Relaxed point defects in HfZnPt (Pnma)

Each is one defect in a periodic cell, named by the atoms that it adds and removes. Nearby atoms may have rearranged, and its site needn't be the most stable one. Unless it was free, the lattice is the bulk crystal's, which may come from another functional.

One Zn vacancy (Hf16Pt16Zn15), relaxed in PBEsol:
47
Lattice="-6.3508 0 7.5183 -6.3508 0 -7.5183 6.3508 -8.4521 0" pbc="T T T"
Pt -1.304 -7.396 -6.711
Hf -3.297 -5.366 -6.113
Hf -6.533 -1.151 -5.226
Pt 1.314 -7.396 -4.849
Pt -4.825 -3.219 -4.584
Zn -2.202 -7.396 -4.285
Zn -2.285 -3.173 -4.208
Zn -4.183 -1.006 -3.368
Zn -4.126 -5.329 -3.258
Pt -1.542 -5.293 -2.936
Pt -7.893 -1.046 -2.936
Hf 0.162 -7.396 -2.442
Hf -6.274 -3.164 -2.374
Hf 0.076 -3.175 -2.374
Hf -3.051 -7.396 -1.392
Hf -3.118 -3.278 -1.397
Hf 3.395 -7.396 -1.321
Pt 1.706 -5.284 -0.877
Pt -4.645 -1.055 -0.877
Pt -4.812 -5.368 -0.765
Pt -11.163 -0.971 -0.765
Zn -0.881 -5.312 -0.477
Zn -7.367 -5.197 -0.472
Zn -1.016 -1.142 -0.472
Zn -7.231 -1.027 -0.477
Zn 0.926 -7.396 0.432
Zn 0.889 -3.214 0.457
Zn -5.462 -3.125 0.457
Pt -1.715 -3.235 0.845
Pt -8.066 -3.104 0.845
Pt -1.642 -7.396 0.862
Hf -3.356 -5.323 1.406
Hf -9.707 -1.016 1.406
Hf -3.297 -0.973 1.406
Hf -6.533 -5.188 2.292
Hf -0.185 -5.32 2.389
Hf -6.535 -1.019 2.389
Pt 1.511 -7.396 2.924
Pt -4.825 -3.12 2.934
Zn -2.429 -7.396 3.3
Zn -2.285 -3.166 3.311
Zn -4.183 -5.333 4.15
Zn -4.126 -1.01 4.26
Pt -1.63 -5.302 4.605
Pt -7.981 -1.037 4.605
Hf 0.102 -7.396 5.226
Hf -3.118 -3.061 6.121
